Relaxed structures: amorphous SiO2/HfO2 with an oxide layer of 75% Pa and 25% Li

Each slab has the added oxide between SiO2 below and HfO2 above. Learned potentials melted, quenched and relaxed it. DFT then relaxed only its middle, for up to 12 steps.

A slab (Hf24Li2O112Pa6Si24), relaxed in r2SCAN:
168
Lattice="10.5 0 0 0 10.5 0 0 0 29" pbc="T T F"
O 7.251 0.693 5.174
O 0.292 7.362 5.205
O 4.544 0.043 5.258
O 1.915 9.595 5.329
O 9.718 9.804 5.29
O 3.735 7.748 5.399
O 5.562 2.706 5.647
O 0.119 4.393 5.622
Si 5.759 1.071 5.811
Si 0.486 8.895 5.774
Si 3.477 9.357 5.78
Si 8.717 0.44 5.906
O 9.642 1.796 5.904
O 4.323 5.068 5.904
Si 0.344 5.976 6.101
Si 3.5 6.407 6.361
Si 5.507 4.121 6.519
Si 10.071 3.192 6.617
O 1.92 6.02 6.579
O 6.832 5.11 6.651
O 9.479 6.137 7.031
O 5.866 0.78 7.407
O 8.721 3.647 7.381
O 0.529 8.757 7.408
O 3.595 9.379 7.408
O 8.28 10.356 7.377
Si 8.234 5.179 7.518
O 0.654 3.058 7.833
O 4.152 6.838 7.788
O 6.113 8.684 7.794
O 5.189 3.599 8.027
Si 6.819 10.139 8.06
Si 4.563 8.34 8.212
O 0.574 0.648 8.404
Si 0.458 9.596 8.78
O 8.076 5.656 8.983
Si 0.553 2.124 9.124
O 3.264 4.763 9.418
Si 4.823 4.205 9.501
O 7.009 0.044 9.585
O 9.653 8.974 9.629
O 1.698 9.153 9.711
O 4.212 8.511 9.806
O 9.675 2.421 9.908
O 1.8 2.466 10.092
O 5.911 5.195 10.215
Si 7.482 5.597 10.444
Si 2.806 3.642 10.548
O 4.361 3.063 10.624
Si 2.819 8.543 10.682
O 7.801 7.145 10.879
Si 8.942 8.351 10.972
Si 7.25 0.316 11.139
O 8.265 4.387 11.219
Si 8.991 2.908 11.308
O 2.447 7.067 11.25
O 7.83 1.772 11.554
O 8.24 9.643 11.68
O 5.807 0.11 11.831
O 2.224 4.458 11.824
O 9.996 7.739 12.05
O 2.85 9.517 11.98
O 10.132 2.931 12.431
Si 2.578 5.953 12.421
O 4.077 5.916 13.018
O 5.623 8.169 13.041
Si 5.607 9.761 13.176
O 1.857 1.147 13.305
Si 2.627 10.241 13.406
O 7.875 6.141 13.692
O 1.497 6.229 13.656
O 4.212 10.339 13.919
Pa 9.704 6.881 13.97
Hf 0.537 2.403 14.148
O 6.67 10.319 14.287
Pa 5.507 6.524 14.499
O 1.859 9.383 14.562
Li 7.913 1.147 14.697
O 8.956 2.732 14.717
O 9.479 8.899 14.849
O 6.151 4.287 14.889
O 1.765 3.656 14.987
O 9.929 5.193 15.258
Li 4.413 3.396 15.398
Hf 1.848 5.488 15.687
O 3.781 5.731 15.67
O 5.304 8.259 15.693
O 0.275 1.082 15.762
Pa 7.996 4.138 15.785
O 7.324 6.341 16.11
Pa 0.408 9.548 16.14
Pa 5.443 10.392 16.117
O 0.736 7.314 16.242
O 4.193 1.634 16.319
O 7.032 1.684 16.314
O 1.591 5.234 17.731
O 9.149 2.835 17.828
O 6.781 9.938 17.775
O 1.64 10.478 17.848
O 6.34 4.681 17.883
O 9.159 8.049 17.947
O 4.288 10.047 17.944
O 9.322 0.193 17.998
O 2.003 2.657 18.01
O 9.156 5.492 18.035
Hf 7.581 1.443 18.217
Pa 7.265 6.743 18.165
Hf 0.311 1.637 18.348
Hf 3.7 1.582 18.291
Hf 0.329 6.83 18.333
O 5.179 7.475 18.402
O 2.375 7.689 18.431
O 5.65 1.966 18.65
Si 3.763 7.22 19.144
Hf 2.035 4.215 19.471
Hf 5.63 9.525 19.524
O 3.826 3.28 19.599
Hf 5.816 3.836 19.615
Hf 9.133 4.188 19.603
Hf 9.043 9.397 19.577
Hf 2.097 9.499 19.632
O 0.348 8.377 19.742
O 7.591 2.907 19.842
O 0.326 3.082 19.823
O 7.302 8.253 19.798
O 3.655 5.787 19.883
O 7.382 0.284 20.041
O 0.389 0.424 20.043
O 0.37 5.637 20.026
O 3.644 0.483 20.074
O 7.364 5.521 20.052
O 3.873 8.436 20.225
O 2.09 4.489 21.695
O 5.59 4.487 21.694
O 9.087 4.49 21.697
O 2.091 9.74 21.693
O 5.588 9.736 21.694
O 9.087 9.739 21.691
O 2.09 1.766 21.888
O 5.589 1.763 21.889
O 9.088 1.766 21.888
O 2.088 7.015 21.887
O 5.589 7.012 21.888
O 9.088 7.014 21.888
Hf 3.838 0.649 22.18
Hf 7.338 0.649 22.179
Hf 0.339 0.652 22.175
Hf 0.338 5.9 22.18
Hf 3.837 5.898 22.177
Hf 7.338 5.898 22.179
Hf 2.09 3.235 23.279
Hf 5.59 3.234 23.277
Hf 9.089 3.234 23.279
Hf 2.09 8.485 23.275
Hf 5.589 8.482 23.278
Hf 9.089 8.485 23.275
O 0.338 9.778 23.645
O 0.339 2.087 23.703
O 3.839 2.085 23.706
O 7.339 2.085 23.705
O 0.338 4.528 23.652
O 3.839 4.526 23.65
O 7.336 4.525 23.651
O 0.339 7.337 23.703
O 3.838 7.334 23.702
O 7.339 7.335 23.704
O 3.838 9.775 23.651
O 7.339 9.776 23.65

A slab (Hf24Li2O112Pa6Si24), relaxed in r2SCAN:
168
Lattice="10.5 0 0 0 10.5 0 0 0 29" pbc="T T F"
O 6.674 5.241 5.193
O 9.338 4.465 5.333
O 5.724 2.921 5.437
O 8.583 6.984 5.422
O 5.652 0.36 5.566
O 3.814 4.537 5.648
O 0.932 2.723 5.709
O 0.122 8.522 5.664
O 7.84 9.416 5.661
Si 8.158 5.497 5.822
O 5.369 8.294 5.813
O 1.144 0.239 5.907
Si 5.435 4.437 5.891
O 3.397 1.702 6
O 3.029 6.829 6.029
Si 9.041 8.372 6.078
Si 5.002 1.686 6.183
Si 6.322 9.556 6.227
Si 0.051 3.935 6.287
Si 1.845 1.586 6.41
O 1.177 5.092 6.509
Si 1.333 9.261 6.511
Si 2.759 5.348 6.611
Si 4.019 7.942 6.645
O 2.973 9.179 6.554
O 8.157 5.403 7.45
O 5.596 4.886 7.454
O 5.412 1.902 7.728
O 9.838 3.473 7.682
O 8.956 8.503 7.7
O 6.14 9.698 7.845
O 1.737 1.59 8.029
O 4.577 7.365 8.081
O 0.969 8.95 8.068
O 3.217 5.222 8.193
Si 8.679 4.283 8.5
Si 4.744 5.787 8.507
Si 9.995 9.21 8.713
O 9.903 0.354 8.762
Si 0.528 1.454 9.05
O 7.448 3.324 8.958
Si 6.208 2.282 9.134
Si 5.965 9.946 9.417
O 6.743 0.849 9.644
O 9.348 4.793 9.846
O 5.022 5.529 10.036
O 4.425 9.948 10.024
O 5.078 2.925 10.074
O 9.875 8.842 10.239
O 0.831 2.22 10.364
O 6.409 8.76 10.467
O 2.93 3.979 10.938
Si 4.569 4.205 10.921
O 10.473 6.591 11.206
Si 9.772 5.175 11.366
Si 5.026 9.117 11.37
Si 1.651 3.191 11.504
Si 10.339 8.134 11.649
O 7.396 2.592 11.651
O 0.489 4.216 11.923
O 4.16 7.991 12.105
O 1.26 8.578 12.182
O 5.215 4.505 12.338
O 5.463 10.255 12.436
O 8.676 5.144 12.529
O 2.077 2.245 12.704
O 9.168 8.307 12.724
Pa 7.058 3.392 13.275
O 0.089 0.663 13.516
Li 4.545 5.912 13.497
Hf 2.697 8.262 13.54
Si 1.631 1.064 13.733
O 2.698 10.377 13.743
O 9.342 2.956 13.867
O 5.191 2.473 14.048
O 7.003 8.261 14.15
O 2.807 6.442 14.291
Si 8.614 8.249 14.25
O 7.535 1.343 14.499
Pa 5.938 10.329 14.461
Pa 9.844 4.733 14.692
O 9.418 7.012 15.038
O 4.229 8.875 14.952
O 7.72 4.703 15.092
O 9.039 9.596 15.06
O 1.603 1.53 15.309
O 5.067 5.808 15.327
Pa 9.515 1.108 15.356
O 1.34 8.684 15.364
Li 5.736 7.678 15.492
Si 4.619 2.604 15.553
O 4.37 0.997 15.785
O 3.303 3.532 15.75
O 0.934 5.553 15.851
O 10.233 3.201 16.181
Hf 3.187 5.622 16.236
O 6.496 9.865 16.299
Pa 2.78 10.048 16.311
O 5.838 3.074 16.554
Hf 0.397 7.35 16.654
Hf 6.462 5.385 16.751
O 6.902 7.246 17.012
Hf 1.484 2.709 17.24
O 0.376 0.648 17.274
O 2.399 7.295 17.328
O 8.372 1.088 17.526
O 9.342 8.416 17.613
O 4.06 9.345 17.661
O 2.846 1.29 17.793
O 7.811 4.284 17.94
O 2.349 4.376 17.891
O 4.679 5.476 17.861
Hf 6.972 9.044 18.091
Hf 6.838 2.331 18.267
O 10.424 6.16 18.482
O 5.963 0.512 18.726
O 0.141 2.87 18.847
Pa 9.832 0.716 19.169
O 5.723 8.085 19.248
O 5.21 2.913 19.268
Hf 9.271 4.489 19.297
Hf 3.81 7.969 19.267
Hf 4.084 1.003 19.401
Hf 3.729 4.379 19.379
Hf 9.643 7.791 19.496
O 0.347 9.51 19.628
O 8.224 9.501 19.722
O 8.186 2.617 19.843
O 3.005 6.203 19.942
O 8.341 6.209 19.948
O 3.112 9.728 19.942
O 2.822 2.617 19.96
O 4.115 0.906 21.535
O 9.366 0.914 21.539
O 4.109 4.409 21.53
O 9.36 4.423 21.536
O 4.117 7.904 21.537
O 9.368 7.928 21.546
O 1.585 0.912 21.731
O 6.836 0.913 21.735
O 1.58 4.412 21.722
O 6.832 4.418 21.729
O 1.586 7.915 21.734
O 6.838 7.917 21.741
Hf 2.696 2.663 22.011
Hf 7.945 2.667 22.016
Hf 2.7 6.161 22.013
Hf 7.95 6.167 22.025
Hf 2.701 9.663 22.018
Hf 7.954 9.667 22.03
Hf 0.113 0.916 23.124
Hf 5.362 0.91 23.122
Hf 0.112 4.416 23.119
Hf 5.358 4.411 23.118
Hf 0.118 7.917 23.129
Hf 5.363 7.91 23.126
O 1.256 2.666 23.541
O 4.061 2.662 23.488
O 6.503 2.664 23.541
O 9.312 2.675 23.49
O 1.262 6.162 23.54
O 4.065 6.155 23.491
O 9.319 6.171 23.499
O 1.261 9.668 23.546
O 4.066 9.659 23.495
O 9.318 9.675 23.51
O 6.508 6.16 23.55
O 6.508 9.664 23.552

A slab (Hf24Li2O112Pa6Si24), relaxed in r2SCAN:
168
Lattice="10.5 0 0 0 10.5 0 0 0 29" pbc="T T F"
O 9.456 5.36 5.215
O 6.75 5.894 5.237
O 4.896 7.964 5.211
O 4.37 0.25 5.512
O 0.571 7.324 5.511
O 1.628 4.806 5.598
O 2.514 9.02 5.613
O 4.18 5.397 5.669
Si 5.356 6.507 5.83
Si 4.083 9.208 5.935
O 6.089 2.103 5.978
O 3.513 2.834 5.956
Si 8.049 5.33 6.042
Si 0.357 5.767 5.95
O 0.042 10.028 5.965
Si 1.043 8.726 6.172
Si 4.574 1.642 6.329
Si 3.06 4.377 6.27
O 7.927 3.803 6.55
O 8.487 1.21 6.747
Si 7.349 2.369 6.959
Si 9.803 0.37 7.169
O 8.207 6.273 7.362
O 5.62 6.753 7.413
O 4.476 9.098 7.516
O 0.142 5.611 7.571
O 1.114 8.47 7.764
O 4.504 1.344 7.934
O 0.369 1.413 7.874
O 2.906 4.525 7.893
O 9.441 9.755 8.298
Si 4.758 7.742 8.35
O 6.78 2.412 8.495
Si 9.351 6.058 8.476
O 3.315 7.041 8.517
Si 0.017 8.71 8.922
Si 2.844 5.62 9.123
Si 5.526 1.634 9.177
O 9.534 7.448 9.212
O 1.042 3.295 9.445
Si 0.731 1.702 9.458
O 9.333 4.889 9.607
O 5.454 8.044 9.723
O 1.371 5.773 9.786
O 6.026 0.239 9.87
O 1.878 0.86 10.087
Si 0.355 4.539 10.136
O 9.783 1.663 10.306
O 5.191 2.682 10.395
O 0.681 8.852 10.379
O 3.787 5.416 10.489
O 6.767 6.054 10.992
Si 6.022 7.48 11.077
Si 6.503 10.377 11.388
Li 2.63 0.101 11.459
O 2.637 7.538 11.573
Pa 6.209 4.05 11.691
O 0.321 4.39 11.73
Si 1.145 8.117 11.744
O 6.871 8.756 11.652
O 7.875 0.621 11.752
Si 9.136 1.647 11.769
Si 3.515 6.144 12.011
O 8.486 3.092 12.248
O 4.896 7.293 12.265
O 5.278 0.31 12.353
O 0.19 6.967 12.395
O 4.621 4.953 12.758
O 1.19 9.415 12.753
O 10.247 1.159 12.87
Si 0.648 5.46 12.902
O 2.299 5.526 13
O 6.217 2.909 13.34
Si 0.187 10.307 13.683
O 7.277 5.466 13.86
O 10.315 4.923 14.178
Pa 6.45 7.457 14.175
O 9.34 9.559 14.172
Pa 5.288 1.007 14.424
O 6.557 9.592 14.409
O 3.918 2.573 14.563
Pa 8.353 3.578 14.552
O 3.651 10.178 14.626
O 8.095 1.513 14.795
O 1.046 0.192 15.004
O 4.834 6.706 15.011
Pa 4.253 4.538 15.259
O 2.495 5.018 15.744
Si 2.473 10.361 15.75
O 6.343 3.666 15.909
Li 0.697 4.494 15.901
Pa 8.217 10.078 15.946
O 9.552 3.346 16.209
O 7.006 7.835 16.176
O 6.163 0.893 16.453
O 2.899 1.159 16.602
O 9.586 8.764 16.739
O 2.409 8.997 16.653
O 4.242 3.752 17.494
O 8.645 0.77 17.745
Hf 6.049 2.638 17.668
O 1.086 3.819 17.867
O 4.442 6.372 17.861
O 8.046 6.154 18.043
O 0.891 1.244 18.121
Hf 9.843 2.612 18.11
O 0.975 6.773 18.116
Hf 6.262 7.405 18.086
Hf 2.873 7.758 18.134
Hf 2.675 2.405 18.182
O 7.895 3.202 18.301
Hf 9.554 7.594 18.356
O 4.858 8.847 18.447
O 4.549 1.533 18.503
O 7.634 8.745 18.69
O 2.556 9.23 19.448
O 6.01 3.891 19.526
Hf 4.39 5.05 19.493
Hf 1.033 5.151 19.497
Hf 7.911 4.842 19.582
O 9.964 9.17 19.552
Hf 4.424 10.444 19.587
Hf 0.976 10.476 19.633
Hf 8.186 10.451 19.566
O 2.754 3.923 19.738
O 9.816 3.971 19.655
O 6.353 0.684 19.988
O 2.684 1.195 20.04
O 6.224 6.43 19.954
O 2.795 6.487 19.973
O 9.735 1.243 20.079
O 9.736 6.413 20.068
O 1.004 5.245 21.683
O 4.511 5.246 21.685
O 8.005 5.242 21.687
O 1.004 10.495 21.683
O 4.514 10.495 21.684
O 8.005 10.493 21.687
O 1.004 2.518 21.876
O 4.506 2.52 21.878
O 8.004 2.518 21.883
O 1.006 7.769 21.875
O 4.508 7.77 21.879
O 8.007 7.768 21.881
Hf 2.756 1.406 22.167
Hf 6.255 1.402 22.172
Hf 9.754 1.403 22.17
Hf 2.757 6.655 22.167
Hf 6.257 6.653 22.171
Hf 9.755 6.654 22.169
Hf 1.005 3.989 23.265
Hf 4.506 3.989 23.267
Hf 8.005 3.989 23.27
Hf 1.008 9.239 23.265
Hf 4.51 9.239 23.268
Hf 8.008 9.238 23.27
O 2.757 0.032 23.636
O 6.256 0.029 23.646
O 9.756 0.031 23.642
O 2.755 5.282 23.637
O 6.255 5.279 23.644
O 9.754 5.281 23.641
O 2.754 2.841 23.691
O 6.253 2.839 23.697
O 9.756 2.841 23.694
O 2.757 8.092 23.692
O 6.257 8.088 23.696
O 9.759 8.091 23.693

A slab (Hf24Li2O112Pa6Si24), relaxed in r2SCAN:
168
Lattice="10.5 0 0 0 10.5 0 0 0 29" pbc="T T F"
O 3.771 7.743 5.201
O 9.585 5.311 5.304
O 9.465 2.635 5.427
O 9.933 0.17 5.479
O 1.26 6.575 5.478
O 5.697 9.625 5.481
O 1.648 9.165 5.579
O 7.476 1.032 5.842
Si 2.315 7.725 5.897
O 9.752 8.157 5.857
Si 10.224 6.617 6.042
O 6.062 6.858 5.972
Si 5.131 8.196 5.988
Si 9.016 1.282 6.195
O 4.958 1.707 6.178
Si 9.757 3.975 6.232
Si 0.182 9.459 6.195
Si 6.038 0.501 6.304
O 5.662 4.224 6.546
O 0.708 3.971 6.95
Si 4.71 3.021 7.116
O 3.136 3.356 7.144
Si 5.891 5.716 7.146
O 8.655 4.036 7.421
O 2.402 7.455 7.507
O 9.818 6.382 7.614
O 4.741 8.423 7.559
O 9.345 1.273 7.816
O 0.458 9.829 7.771
O 6.136 0.165 7.864
Si 1.774 3.389 8.015
O 4.539 5.926 8.038
O 7.151 5.95 8.135
Si 8.667 5.42 8.255
Si 3.788 7.325 8.314
O 1.317 1.88 8.446
Si 0.189 0.711 8.604
O 5.104 2.772 8.66
O 1.715 4.339 9.365
Si 6.191 10.271 9.44
O 9.012 5.11 9.772
O 7.433 9.277 9.799
O 3.588 7.429 9.88
O 4.78 9.713 9.996
O 0.076 0.544 10.189
Si 5.608 2.601 10.169
O 6.337 1.145 10.335
O 10.06 8.629 10.357
O 2.183 9.512 10.426
O 6.767 3.607 10.672
Si 3.624 8.83 10.678
Si 8.519 8.748 10.922
Si 0.656 9.697 10.907
Si 1.406 4.58 10.954
O 4.339 2.876 11.161
Si 9.119 5.775 11.225
O 8.317 7.177 11.289
O 0.273 5.715 11.437
O 0.919 3.172 11.594
O 2.805 5.017 11.685
Si 4.033 4.081 12.239
Si 6.852 4.118 12.229
O 3.921 8.409 12.191
O 8.412 9.699 12.216
O 8.257 4.917 12.302
Li 7.5 1.204 12.366
O 5.425 4.937 12.442
O 0.625 9.703 12.508
O 9.433 1.746 12.687
Si 0.228 2.692 12.978
O 3.343 0.188 13.309
O 6.82 2.886 13.274
Si 3.669 9.148 13.614
O 3.582 3.464 13.659
Li 1.557 6.776 13.68
O 1.153 1.716 13.899
O 10.313 3.979 13.872
Pa 9.723 10.481 13.917
O 2.492 8.32 14.379
O 7.675 0.411 14.539
O 4.988 9.066 14.549
Hf 3.182 1.689 14.576
O 5.156 1.356 15.131
O 1.688 5.493 15.109
O 7.427 8.214 15.35
O 0.101 9.22 15.274
Hf 6.57 2.854 15.357
O 7.801 4.587 15.363
O 9.592 1.991 15.835
Pa 10.016 4.126 15.937
Pa 6.322 9.994 15.869
O 5.151 4.023 16.044
O 2.8 0.251 16.141
Pa 3.338 5.158 16.128
Hf 7.446 6.492 16.212
Hf 1.85 8.924 16.243
O 2.601 2.96 16.264
O 9.562 6.211 16.273
O 5.561 6.552 16.824
O 7.141 1.641 16.884
O 3.116 7.316 16.882
O 8.072 9.819 17.482
O 0.834 0.013 17.642
Hf 2.315 1.521 17.727
O 8.636 3.811 17.726
O 4.944 9.231 17.713
O 0.825 5.091 17.818
O 0.831 8.059 17.846
Pa 9.111 1.236 17.879
O 0.55 2.516 17.92
O 8.015 7.125 18.104
Hf 10.023 6.632 18.242
O 3.631 5.188 18.326
O 4.319 1.812 18.398
Hf 4.583 7.099 18.46
O 5.983 5.263 19.243
Hf 7.893 8.934 19.315
Hf 4.542 3.681 19.353
Hf 0.592 3.87 19.415
Hf 0.959 9.363 19.389
O 2.551 0.233 19.465
Hf 7.759 4.324 19.483
Pa 4.674 10.34 19.512
O 9.544 10.444 19.5
O 6.637 0.107 19.579
O 2.528 3.063 19.787
O 9.594 5.321 19.764
O 2.832 8.09 19.788
O 6.013 8.05 19.827
O 9.469 2.7 19.902
O 6.32 2.83 19.91
O 9.745 7.996 19.877
O 0.906 3.962 21.517
O 4.412 3.961 21.511
O 7.91 3.962 21.514
O 0.911 9.213 21.527
O 4.413 9.213 21.527
O 7.914 9.216 21.528
O 0.91 1.435 21.714
O 4.411 1.434 21.713
O 7.911 1.434 21.721
O 0.912 6.687 21.715
O 4.412 6.687 21.71
O 7.911 6.689 21.715
Hf 6.16 2.55 21.999
Hf 2.661 2.551 21.997
Hf 9.66 2.553 22.003
Hf 2.662 7.804 22.008
Hf 6.161 7.805 22.007
Hf 9.662 7.805 22.009
Hf 0.91 5.215 23.101
Hf 4.411 5.214 23.095
Hf 7.909 5.214 23.099
Hf 0.911 10.469 23.11
Hf 4.41 10.468 23.11
Hf 7.911 10.466 23.114
O 2.66 1.118 23.531
O 6.157 1.115 23.535
O 9.662 1.117 23.535
O 2.662 3.922 23.466
O 6.159 3.92 23.468
O 9.657 3.922 23.474
O 2.662 6.363 23.529
O 6.158 6.361 23.528
O 9.66 6.362 23.529
O 2.661 9.175 23.481
O 6.162 9.172 23.483
O 9.664 9.174 23.484

A slab (Hf24Li2O112Pa6Si24), relaxed in r2SCAN:
168
Lattice="10.5 0 0 0 10.5 0 0 0 29" pbc="T T F"
O 0.125 0.099 5.083
O 0.422 7.996 5.141
O 2.744 9.601 5.29
O 8.546 9.056 5.387
O 8.246 1.367 5.508
Si 1.164 9.407 5.549
O 7.656 3.997 5.692
O 8.871 6.288 5.65
Si 9.131 0.048 5.79
Si 9.46 7.758 5.87
O 4.395 0.877 6.24
O 6.388 6.367 6.227
O 4.925 8.612 6.305
Si 7.702 5.45 6.426
Si 7.792 2.586 6.497
Si 3.871 9.848 6.475
O 3.899 6.18 6.947
Si 5.206 7.167 6.988
O 3.931 3.467 7.051
O 6.352 2.299 7.151
O 1.158 9.436 7.16
Si 4.771 2.083 7.283
O 9.299 10.493 7.419
O 9.624 7.905 7.506
O 8.867 2.793 7.708
Si 3.706 4.853 7.883
O 7.91 5.144 8.032
Si 10.282 9.322 7.967
O 3.472 9.816 8.063
O 2.251 5.004 8.582
O 5.641 7.363 8.553
O 4.45 1.598 8.796
Si 8.786 3.986 8.819
O 10.229 4.61 9.137
O 4.816 4.945 9.075
Si 4.223 0.057 9.326
O 10.473 9.447 9.555
Si 1.206 4.75 9.759
Si 5.257 6.351 9.784
O 5.718 10.262 9.9
O 8.099 3.465 10.165
O 8.327 0.254 10.326
O 1.615 3.385 10.517
O 6.648 6.117 10.601
O 3.238 10.123 10.564
Si 9.864 10.412 10.707
O 1.296 5.935 10.844
O 4.108 6.895 10.8
O 0.37 1.179 10.854
Si 6.95 10.12 10.932
O 7.145 8.549 11.121
Si 1.418 2.205 11.555
Si 8.243 3.59 11.76
Si 7.084 7.104 11.793
O 2.916 1.669 11.954
Li 10.229 6.415 11.983
Si 3.076 0.062 12.109
O 9.625 4.396 12.113
O 9.837 9.594 12.109
O 3.843 4.568 12.284
O 6.72 0.241 12.419
O 6.936 4.279 12.377
O 8.391 2.156 12.47
Pa 2.752 6.307 12.458
O 8.481 6.923 12.616
O 1.157 7.764 12.744
O 0.846 2.612 13.034
O 1.683 10.273 12.952
O 6.048 6.987 13.079
O 4.184 9.891 13.059
Si 0.497 9.161 13.157
Si 7.414 1.298 13.448
Si 0.078 4.011 13.418
O 1.166 5.184 13.507
Pa 5.349 4.366 13.75
O 6.234 2.216 14.12
Li 1.69 1.276 14.397
O 3.886 5.975 14.471
O 8.356 0.698 14.617
O 9.635 3.71 14.666
Pa 7.561 7.257 14.694
O 10.418 9.176 14.658
Si 4.101 9.89 14.719
O 3.403 0.811 15.141
O 6.965 5.211 15.054
O 4.26 3.424 15.254
O 3.463 8.549 15.271
O 5.576 10.156 15.392
O 9.301 6.37 15.518
O 0.614 1.233 15.986
O 7.868 8.888 15.977
O 5.875 7.429 16.138
Hf 8.556 4.397 16.16
Pa 9.464 10.351 16.247
Pa 5.066 1.85 16.287
Hf 3.938 6.796 16.369
O 0.988 4.7 16.696
O 6.963 3.155 16.769
Hf 0.244 6.537 17.084
O 2.124 7.371 17.277
Hf 6.17 9.208 17.256
O 7.418 0.446 17.393
O 9.367 3.031 17.4
Pa 1.161 2.706 17.491
O 9.861 8.472 17.542
O 3.463 2.388 17.619
O 4.182 5.216 17.622
O 9.053 5.507 17.849
O 4.894 0.22 17.907
O 4.48 8.059 18.225
O 9.794 0.925 18.317
Hf 7.769 2.156 18.382
O 7.075 8.375 18.909
O 1.838 1.064 18.976
O 5.781 2.602 19.007
O 0.51 6.609 19.171
Hf 2.375 7.953 19.219
O 0.794 3.591 19.299
Hf 4.666 4.338 19.33
Hf 3.831 1.123 19.397
Hf 9.341 8.109 19.509
Hf 9.693 4.727 19.658
O 6.026 5.724 19.727
O 0.762 9.129 19.726
Hf 5.506 7.524 19.893
Hf 0.173 0.476 19.97
O 8.569 3.045 20.066
O 3.431 6.526 20.135
O 3.381 9.691 20.115
O 3.414 2.947 20.206
O 8.835 9.916 20.231
O 8.622 6.382 20.26
O 4.625 1.085 21.79
O 9.878 1.086 21.801
O 4.626 4.592 21.795
O 9.877 4.588 21.802
O 4.625 8.085 21.792
O 9.878 8.083 21.802
O 2.099 1.085 21.988
O 7.35 1.086 21.991
O 2.096 4.588 21.982
O 7.351 4.587 21.992
O 2.095 8.082 21.988
O 7.349 8.086 21.994
Hf 3.215 2.837 22.27
Hf 8.468 2.836 22.282
Hf 3.216 6.336 22.274
Hf 8.468 6.338 22.285
Hf 3.213 9.834 22.271
Hf 8.466 9.836 22.284
Hf 0.633 1.084 23.383
Hf 5.876 1.085 23.376
Hf 0.634 4.585 23.383
Hf 5.88 4.586 23.379
Hf 0.631 8.083 23.386
Hf 5.875 8.085 23.38
O 4.583 2.837 23.744
O 4.582 9.837 23.745
O 1.78 2.838 23.799
O 7.024 2.836 23.803
O 9.837 2.836 23.756
O 1.78 6.331 23.806
O 4.581 6.345 23.753
O 7.023 6.334 23.807
O 9.835 6.342 23.762
O 1.781 9.833 23.805
O 7.024 9.836 23.808
O 9.838 9.837 23.755
